Relaxed structures from a DFT study of Si at the Σ7 (0001) twist grain boundary in hcp Ru

They can include metastable forms and reference structures, such as a clean host or a free molecule. Learned potentials proposed many of the starting structures, and made any amorphous part.

A bicrystal and its third vector (Ru251Si), relaxed in r2SCAN:
252
Lattice="12.3917 0 -0.0056 -6.1959 10.7316 0.004 -0.0117 0.0028 25.8225" pbc="T T T"
Ru 8.258 0.003 1.09
Ru 5.589 0.528 1.149
Ru 2.939 1.006 1.149
Ru 2.065 3.579 1.095
Ru -0.61 4.106 1.146
Ru 9.136 4.582 1.149
Ru -4.133 7.158 1.101
Ru 0.362 1.55 1.186
Ru 10.043 2.049 1.151
Ru 7.347 2.488 1.182
Ru 4.667 3.124 1.186
Ru 6.556 5.128 1.186
Ru 3.847 5.625 1.153
Ru 1.147 6.062 1.179
Ru -1.535 6.705 1.185
Ru 5.589 7.684 1.154
Ru 2.94 8.161 1.153
Ru 0.358 8.705 1.186
Ru -2.349 9.205 1.155
Ru -5.043 9.643 1.193
Ru 4.667 10.278 1.185
Ru 1.482 0.496 3.249
Ru 11.216 1.043 3.246
Ru 8.559 1.529 3.249
Ru 5.875 2.047 3.25
Ru 0.586 3.081 3.249
Ru 7.679 4.074 3.249
Ru 2.363 5.106 3.247
Ru 1.48 7.65 3.249
Ru -1.175 8.198 3.249
Ru 4.125 0.002 3.295
Ru 3.23 2.554 3.253
Ru 10.32 3.581 3.291
Ru 5.021 4.62 3.253
Ru -0.322 5.624 3.262
Ru -2.966 6.129 3.256
Ru 6.783 6.657 3.254
Ru 4.126 7.157 3.296
Ru -3.832 8.683 3.259
Ru 5.876 9.201 3.254
Ru 3.23 9.707 3.253
Ru 0.587 10.233 3.255
Ru 8.256 0.001 5.357
Ru 5.6 0.511 5.373
Ru 2.951 1.025 5.373
Ru 0.299 1.534 5.385
Ru 10.023 2.048 5.37
Ru 7.367 2.552 5.386
Ru 4.713 3.076 5.391
Ru 2.061 3.581 5.367
Ru -0.596 4.087 5.374
Ru 9.145 4.602 5.382
Ru 6.494 5.114 5.39
Ru 3.831 5.626 5.374
Ru 1.17 6.127 5.387
Ru -1.485 6.652 5.394
Ru 8.255 7.156 5.359
Ru 5.601 7.664 5.375
Ru 2.949 8.18 5.375
Ru 0.296 8.691 5.396
Ru -2.367 9.205 5.376
Ru -5.024 9.706 5.394
Ru 4.713 10.229 5.385
Ru 1.475 0.508 7.522
Ru 11.21 1.029 7.517
Ru 8.553 1.532 7.533
Ru 5.889 2.048 7.523
Ru 3.236 2.561 7.542
Ru 0.592 3.069 7.523
Ru 10.314 3.58 7.538
Ru 7.672 4.087 7.53
Ru 5.015 4.61 7.53
Ru 2.362 5.108 7.528
Ru -0.311 5.626 7.542
Ru -2.962 6.134 7.535
Ru 6.783 6.65 7.541
Ru 1.471 7.666 7.513
Ru -1.181 8.188 7.52
Ru -3.838 8.686 7.549
Ru 5.889 9.203 7.528
Ru 3.237 9.712 7.539
Ru 0.585 10.224 7.544
Ru 4.126 0 7.555
Ru 4.125 7.16 7.555
Ru 8.255 0.002 9.613
Ru 10.022 2.057 9.65
Ru 2.056 3.583 9.62
Ru -0.588 4.078 9.639
Ru 1.164 6.115 9.637
Ru -4.131 7.154 9.625
Ru 5.6 0.505 9.655
Ru 2.957 1.032 9.655
Ru 0.31 1.545 9.657
Ru 7.364 2.54 9.658
Ru 4.706 3.089 9.659
Ru 9.158 4.612 9.667
Ru 6.502 5.114 9.668
Ru 3.818 5.634 9.654
Ru -1.483 6.663 9.675
Ru 5.598 7.659 9.66
Ru 2.948 8.179 9.659
Ru 0.31 8.686 9.669
Ru -2.377 9.204 9.669
Ru -5.03 9.698 9.671
Ru 4.7 10.241 9.661
Ru 1.507 0.493 11.714
Ru 11.235 1.094 11.716
Ru 5.826 2.038 11.721
Ru 7.718 4.032 11.731
Ru 4.999 4.677 11.726
Si -0.431 5.577 11.66
Ru 1.493 7.599 11.747
Ru 5.822 9.187 11.728
Ru 8.557 1.547 11.752
Ru 3.254 2.589 11.757
Ru 0.615 3.042 11.791
Ru 10.281 3.548 11.825
Ru 2.328 5.101 11.778
Ru -2.963 6.146 11.796
Ru 6.797 6.636 11.762
Ru 4.131 7.172 11.821
Ru -1.165 8.287 11.758
Ru -3.867 8.691 11.769
Ru 3.231 9.7 11.757
Ru 0.592 10.215 11.759
Ru -2.055 10.716 11.819
Ru 0.359 5.605 13.936
Ru 2.077 3.564 14.007
Ru 8.246 7.158 14.012
Ru 2.048 10.731 14.002
Ru 10.85 0.462 14.088
Ru 1.142 1.083 14.107
Ru 3.83 1.531 14.059
Ru 6.542 2.032 14.095
Ru 9.12 2.585 14.065
Ru -0.635 3.042 14.057
Ru 4.66 4.038 14.103
Ru 7.332 4.673 14.097
Ru -2.356 5.112 14.084
Ru 2.941 6.153 14.062
Ru 5.579 6.63 14.067
Ru -1.556 7.606 14.096
Ru 1.145 8.266 14.1
Ru 3.841 8.687 14.065
Ru 6.545 9.188 14.102
Ru -3.275 9.735 14.068
Ru -0.616 10.208 14.065
Ru 0.57 4.089 16.138
Ru -1.177 6.113 16.148
Ru 1.454 6.658 16.13
Ru 4.113 0.002 16.204
Ru 6.772 0.503 16.161
Ru 9.413 1.027 16.161
Ru -0.335 1.541 16.159
Ru 2.352 2.054 16.162
Ru 5.008 2.537 16.159
Ru 7.661 3.086 16.161
Ru 10.313 3.579 16.207
Ru 3.215 4.608 16.161
Ru 5.865 5.114 16.168
Ru 8.549 5.63 16.162
Ru 4.113 7.156 16.207
Ru 6.766 7.657 16.167
Ru -2.976 8.184 16.168
Ru -0.334 8.689 16.164
Ru 2.354 9.209 16.159
Ru 5.009 9.697 16.166
Ru -4.727 10.239 16.17
Ru 8.243 0.002 18.264
Ru 10.895 0.509 18.295
Ru 1.158 1.031 18.3
Ru 3.815 1.532 18.282
Ru 6.479 2.046 18.296
Ru 9.131 2.557 18.281
Ru -0.604 3.076 18.284
Ru 2.042 3.582 18.262
Ru 4.698 4.085 18.297
Ru 7.355 4.608 18.299
Ru -2.376 5.114 18.285
Ru 0.286 5.622 18.284
Ru 2.93 6.137 18.28
Ru 5.585 6.649 18.286
Ru 8.243 7.158 18.268
Ru -1.497 7.656 18.301
Ru 1.161 8.181 18.293
Ru 3.816 8.688 18.284
Ru 6.479 9.201 18.301
Ru -3.259 9.711 18.288
Ru -0.609 10.226 18.284
Ru 6.769 0.51 20.445
Ru 9.419 1.025 20.444
Ru -0.321 1.537 20.434
Ru 2.344 2.051 20.446
Ru 5 2.551 20.431
Ru 7.657 3.075 20.432
Ru 0.573 4.089 20.448
Ru 3.222 4.603 20.441
Ru 5.875 5.113 20.436
Ru 8.54 5.627 20.448
Ru -1.192 6.129 20.433
Ru 1.46 6.651 20.431
Ru 6.77 7.665 20.449
Ru -0.32 8.69 20.43
Ru 2.343 9.203 20.446
Ru 5.001 9.706 20.437
Ru -4.735 10.229 20.437
Ru 4.112 0.002 20.46
Ru 10.308 3.58 20.454
Ru 4.11 7.157 20.463
Ru -2.972 8.178 20.454
Ru 8.243 0.003 22.523
Ru 2.047 3.581 22.525
Ru 8.243 7.157 22.527
Ru 10.887 0.496 22.566
Ru 1.152 1.043 22.57
Ru 3.809 1.529 22.567
Ru 6.493 2.046 22.568
Ru 9.139 2.553 22.564
Ru -0.61 3.081 22.571
Ru 4.691 4.074 22.569
Ru 7.348 4.62 22.57
Ru -2.385 5.107 22.572
Ru 0.297 5.623 22.569
Ru 2.942 6.13 22.569
Ru 5.585 6.657 22.571
Ru -1.503 7.649 22.576
Ru 1.152 8.196 22.571
Ru 3.808 8.684 22.57
Ru 6.493 9.201 22.572
Ru -3.253 9.706 22.571
Ru -0.61 10.234 22.569
Ru -0.384 1.55 24.637
Ru 5.021 2.488 24.635
Ru 7.702 3.124 24.633
Ru 5.812 5.127 24.638
Ru -1.173 6.061 24.645
Ru 1.509 6.701 24.638
Ru -0.383 8.705 24.636
Ru 5.02 9.642 24.639
Ru -4.69 10.277 24.638
Ru 4.112 0.006 24.726
Ru 6.778 0.529 24.669
Ru 9.43 1.006 24.667
Ru 2.323 2.051 24.668
Ru 10.306 3.58 24.722
Ru 0.585 4.106 24.672
Ru 3.233 4.583 24.669
Ru 8.521 5.627 24.668
Ru 4.111 7.159 24.728
Ru 6.777 7.682 24.671
Ru -2.961 8.158 24.678
Ru 2.323 9.205 24.669
